Relaxed surfaces of Sc2MnMo2O12 (Pbcn)

Miller indices refer to the conventional cell with roughly a = 13.2 Å, b = 9.4 Å, c = 9.4 Å. A slab's termination, or an adsorbate's site, needn't be the most stable one. Unless it was free, the lattice is the bulk crystal's, which may come from another functional.

A (100) slab (4 Mn, 8 Mo, 48 O and 8 Sc atoms, net moment 4 μB), relaxed in r2SCAN:
68
Lattice="9.4203 0 0 0 9.4697 0 0 0 27.928" pbc="T T F"
O 5.079 3.3 7.38
O 0.369 6.17 7.38
O 7.712 3.474 8.458
O 3.002 5.996 8.458
Mo 5.98 3.896 8.673
Mo 1.27 5.574 8.673
O 1.104 3.784 8.776
O 5.814 5.686 8.776
O 7.767 0.87 9.424
Sc 9.169 2.459 9.397
Sc 4.459 7.011 9.397
O 3.057 8.599 9.424
O 1.168 0.98 9.643
O 5.878 8.49 9.643
O 5.386 3.179 10.205
O 0.676 6.29 10.205
Mn 2.308 0.14 10.457
Mn 7.019 9.329 10.457
O 3.385 1.183 11.095
O 8.095 8.287 11.095
O 8.869 3.044 11.289
O 4.159 6.425 11.289
O 6.32 0.751 11.639
O 1.61 8.719 11.639
Sc 4.913 2.303 11.976
Sc 0.203 7.167 11.976
O 3.609 3.876 12.492
O 8.319 5.593 12.492
Mo 8.186 3.852 12.721
Mo 3.476 5.618 12.721
O 6.497 3.389 12.888
O 1.787 6.081 12.888
O 4.391 1.37 13.795
O 9.101 8.099 13.795
O 9.101 3.365 14.133
O 4.391 6.105 14.133
O 1.787 1.346 15.04
O 6.497 8.124 15.04
Mo 3.476 0.883 15.207
Mo 8.186 8.587 15.207
O 8.319 0.858 15.436
O 3.609 8.611 15.436
Sc 0.203 2.432 15.952
Sc 4.913 7.038 15.952
O 1.61 3.984 16.289
O 6.32 5.486 16.289
O 4.159 1.69 16.639
O 8.869 7.779 16.639
O 8.095 3.552 16.833
O 3.385 5.918 16.833
Mn 7.019 4.594 17.471
Mn 2.308 4.875 17.471
O 0.676 1.556 17.723
O 5.386 7.914 17.723
O 5.878 3.755 18.285
O 1.168 5.715 18.285
Sc 4.459 2.276 18.531
O 3.057 3.865 18.504
O 7.767 5.605 18.504
Sc 9.169 7.194 18.531
O 5.814 0.951 19.152
O 1.104 8.519 19.152
Mo 1.27 0.839 19.255
Mo 5.98 8.631 19.255
O 3.002 1.261 19.47
O 7.712 8.209 19.47
O 0.369 1.435 20.548
O 5.079 8.035 20.548

A (010) slab (8 Mn, 16 Mo, 96 O and 16 Sc atoms, net moment 8 μB), relaxed in r2SCAN:
136
Lattice="9.4203 0 0 0 13.1167 0 0 0 35.5782" pbc="T T F"
O 6.597 1.187 7.464
O 8.457 4.806 7.488
O 5.673 8.311 7.488
O 7.534 11.93 7.464
Mn 7.065 0 8.363
Mo 8.3 4.646 9.156
Mo 5.831 8.471 9.156
O 8.304 0.484 9.304
O 5.827 12.633 9.304
O 6.57 4.447 9.565
O 7.56 8.67 9.565
O 9.243 3.193 9.692
O 4.887 9.924 9.692
O 8.916 6.136 9.945
O 5.215 6.981 9.945
Sc 0.036 1.508 10.715
Sc 4.674 11.608 10.715
Sc 5.217 5.19 10.899
Sc 8.914 7.927 10.899
O 4.05 0.441 11.229
O 4.376 3.293 11.156
O 0.334 9.823 11.156
O 0.66 12.676 11.229
O 1.785 2.121 11.614
O 2.926 10.995 11.614
Mo 3.523 1.965 11.94
O 3.508 5.864 11.937
O 1.202 7.253 11.937
Mo 1.187 11.151 11.94
O 8.215 1.787 12.216
O 5.916 11.33 12.216
O 6.493 5.328 12.375
O 7.637 7.789 12.375
Mn 2.355 6.558 12.854
Mn 7.065 6.558 13.368
O 3.846 1.951 13.666
O 0.864 11.166 13.666
O 1.673 5.418 13.797
O 3.037 7.698 13.797
Mo 8.299 1.894 14.006
Mo 5.831 11.223 14.006
O 8.297 5.978 14.287
O 5.833 7.139 14.287
O 9.327 3.221 14.488
O 4.804 9.896 14.488
O 8.967 0.401 14.636
O 6.674 2.12 14.601
O 7.456 10.997 14.601
O 5.163 12.716 14.636
Sc 0.306 5.072 15.382
Sc 4.405 8.044 15.382
Sc 4.878 1.508 15.507
Sc 9.253 11.608 15.507
O 4.651 3.454 16.137
O 0.059 9.663 16.137
O 3.937 6.23 16.308
O 0.773 6.886 16.308
O 1.893 4.228 16.465
O 2.818 8.888 16.465
O 3.207 1.03 16.574
O 1.503 12.087 16.574
Mo 3.554 4.614 16.888
O 8.445 4.57 16.936
Mo 1.156 8.502 16.888
O 5.686 8.546 16.936
O 6.027 0.865 17.113
O 8.103 12.252 17.113
Mn 2.355 0 17.535
Mn 7.065 0 18.043
O 1.317 0.865 18.465
O 3.393 12.252 18.465
O 3.735 4.57 18.642
O 0.976 8.546 18.642
Mo 8.265 4.614 18.69
Mo 5.866 8.502 18.69
O 7.917 1.03 19.004
O 6.213 12.087 19.004
O 6.603 4.228 19.113
O 7.528 8.888 19.113
O 8.647 6.23 19.27
O 5.484 6.886 19.27
O 9.361 3.454 19.441
O 4.769 9.663 19.441
Sc 0.167 1.508 20.071
Sc 4.543 11.608 20.071
Sc 5.016 5.072 20.197
Sc 9.115 8.044 20.197
O 4.257 0.401 20.942
O 0.453 12.716 20.942
O 1.964 2.12 20.977
O 2.746 10.997 20.977
O 4.617 3.221 21.091
O 0.093 9.896 21.091
O 3.587 5.978 21.291
O 1.123 7.139 21.291
Mo 3.589 1.894 21.572
Mo 1.121 11.223 21.572
O 6.383 5.418 21.781
O 7.747 7.698 21.781
O 8.556 1.951 21.913
O 5.575 11.166 21.913
Mn 2.355 6.558 22.21
Mn 7.065 6.558 22.724
O 1.783 5.328 23.203
O 2.927 7.789 23.203
O 3.505 1.787 23.363
O 1.206 11.33 23.363
Mo 8.233 1.965 23.638
O 8.218 5.864 23.642
O 5.912 7.253 23.642
Mo 5.897 11.151 23.638
O 6.495 2.121 23.964
O 7.636 10.995 23.964
O 8.76 0.441 24.349
O 5.37 12.676 24.349
O 9.086 3.293 24.423
O 5.044 9.823 24.423
Sc 0.506 5.19 24.68
Sc 4.204 7.927 24.68
Sc 4.746 1.508 24.863
Sc 9.384 11.608 24.863
O 4.206 6.136 25.633
O 0.505 6.981 25.633
O 4.533 3.193 25.886
O 0.177 9.924 25.886
O 1.86 4.447 26.013
O 2.85 8.67 26.013
O 3.594 0.484 26.274
O 1.116 12.633 26.274
Mo 3.59 4.646 26.422
Mo 1.12 8.471 26.422
Mn 2.355 0 27.216
O 1.887 1.187 28.114
O 3.747 4.806 28.09
O 0.963 8.311 28.09
O 2.824 11.93 28.114

A (001) slab (8 Mn, 16 Mo, 96 O and 16 Sc atoms, net moment 8 μB), relaxed in r2SCAN with the first 84 atoms held:
136
Lattice="9.4697 0 0 0 13.1167 0 0 0 35.4769" pbc="T T F"
O 5.604 1.792 12.04
O 0.869 4.766 12.04
O 8.38 0.587 12.16
Mo 3.852 1.934 12.208
Mo 8.587 4.625 12.208
O 3.645 5.971 12.16
O 5.553 7.74 12.762
O 8.208 8.824 12.803
O 3.473 10.851 12.803
O 0.818 11.935 12.762
Mn 9.327 0 13.35
Mn 4.592 6.558 13.35
O 0.818 1.182 13.937
O 3.473 2.266 13.897
O 8.208 4.292 13.897
O 5.553 5.377 13.937
O 3.645 7.145 14.54
Mo 8.587 8.492 14.492
Mo 3.852 11.183 14.492
O 8.38 12.53 14.54
O 0.869 8.35 14.66
O 5.604 11.325 14.66
O 7.839 6.972 14.968
O 3.105 12.703 14.968
Sc 2.297 1.479 15.433
Sc 7.032 5.08 15.433
O 7.986 9.793 15.517
O 3.251 9.882 15.517
O 6.218 3.235 15.893
O 1.483 3.323 15.893
Sc 2.438 8.037 15.977
Sc 7.173 11.638 15.977
O 6.365 0.414 16.442
O 1.63 6.144 16.442
O 3.865 1.792 16.75
O 8.6 4.766 16.75
O 1.09 0.587 16.87
Mo 5.617 1.934 16.918
Mo 0.883 4.625 16.918
O 5.824 5.971 16.87
O 3.917 7.74 17.472
O 1.262 8.824 17.513
O 5.997 10.851 17.513
O 8.652 11.935 17.472
Mn 0.143 0 18.06
Mn 4.878 6.558 18.06
O 8.652 1.182 18.648
O 5.997 2.266 18.607
O 1.262 4.292 18.607
O 3.917 5.377 18.648
O 5.824 7.145 19.25
Mo 0.883 8.492 19.202
Mo 5.617 11.183 19.202
O 1.09 12.53 19.25
O 8.6 8.35 19.37
O 3.865 11.325 19.37
O 1.63 6.972 19.678
O 6.365 12.703 19.678
Sc 7.173 1.479 20.143
Sc 2.438 5.08 20.143
O 1.483 9.793 20.227
O 6.218 9.882 20.227
O 3.251 3.235 20.603
O 7.986 3.323 20.603
Sc 7.032 8.037 20.687
Sc 2.297 11.638 20.687
O 3.105 0.414 21.152
O 7.839 6.144 21.152
O 5.604 1.792 21.46
O 0.869 4.766 21.46
O 8.38 0.587 21.58
Mo 3.852 1.934 21.628
Mo 8.587 4.625 21.628
O 3.645 5.971 21.58
O 5.553 7.74 22.183
O 8.208 8.824 22.223
O 3.473 10.851 22.223
O 0.818 11.935 22.183
Mn 9.327 0 22.77
Mn 4.592 6.558 22.77
O 3.473 2.266 23.317
O 8.208 4.292 23.317
O 0.818 1.182 23.358
O 5.553 5.377 23.358
O 5.155 6.713 7.366
O 0.421 12.962 7.366
O 1.139 8.727 8.048
O 5.873 10.948 8.048
Mn 4.679 6.828 8.844
Mn 9.414 12.847 8.844
O 3.772 8.093 9.027
O 8.507 11.582 9.027
O 8.557 1.07 9.245
O 3.822 5.488 9.245
Mo 0.88 8.418 9.682
Mo 5.615 11.257 9.682
O 5.955 6.957 9.838
O 1.22 12.718 9.838
O 8.586 8.334 9.923
O 3.851 11.341 9.923
O 1.521 6.779 10.136
O 6.256 12.896 10.136
O 1.517 9.773 10.686
O 6.251 9.902 10.686
Sc 7.215 1.396 10.818
Sc 2.48 5.162 10.818
O 3.216 3.217 11.151
O 7.951 3.341 11.151
Sc 7.069 8.129 11.202
Sc 2.335 11.546 11.202
O 3.125 0.409 11.769
O 7.86 6.15 11.769
Mo 8.267 8.519 23.96
Mo 3.532 11.156 23.96
O 3.642 7.142 24.075
O 8.377 12.533 24.075
O 0.52 8.292 24.313
O 5.255 11.383 24.313
O 7.468 7.039 24.441
O 2.733 12.636 24.441
Sc 2.232 1.632 24.709
Sc 6.967 4.927 24.709
O 2.912 9.823 24.974
O 7.647 9.852 24.974
Sc 2.283 7.841 25.115
Sc 7.018 11.834 25.115
O 1.396 3.306 25.536
O 6.13 3.253 25.536
O 3.776 1.578 26.096
O 8.511 4.98 26.096
O 6.426 0.307 26.193
O 1.691 6.251 26.193
Mo 5.497 1.85 26.478
Mo 0.763 4.708 26.478
O 5.609 2.223 28.118
O 0.874 4.336 28.118
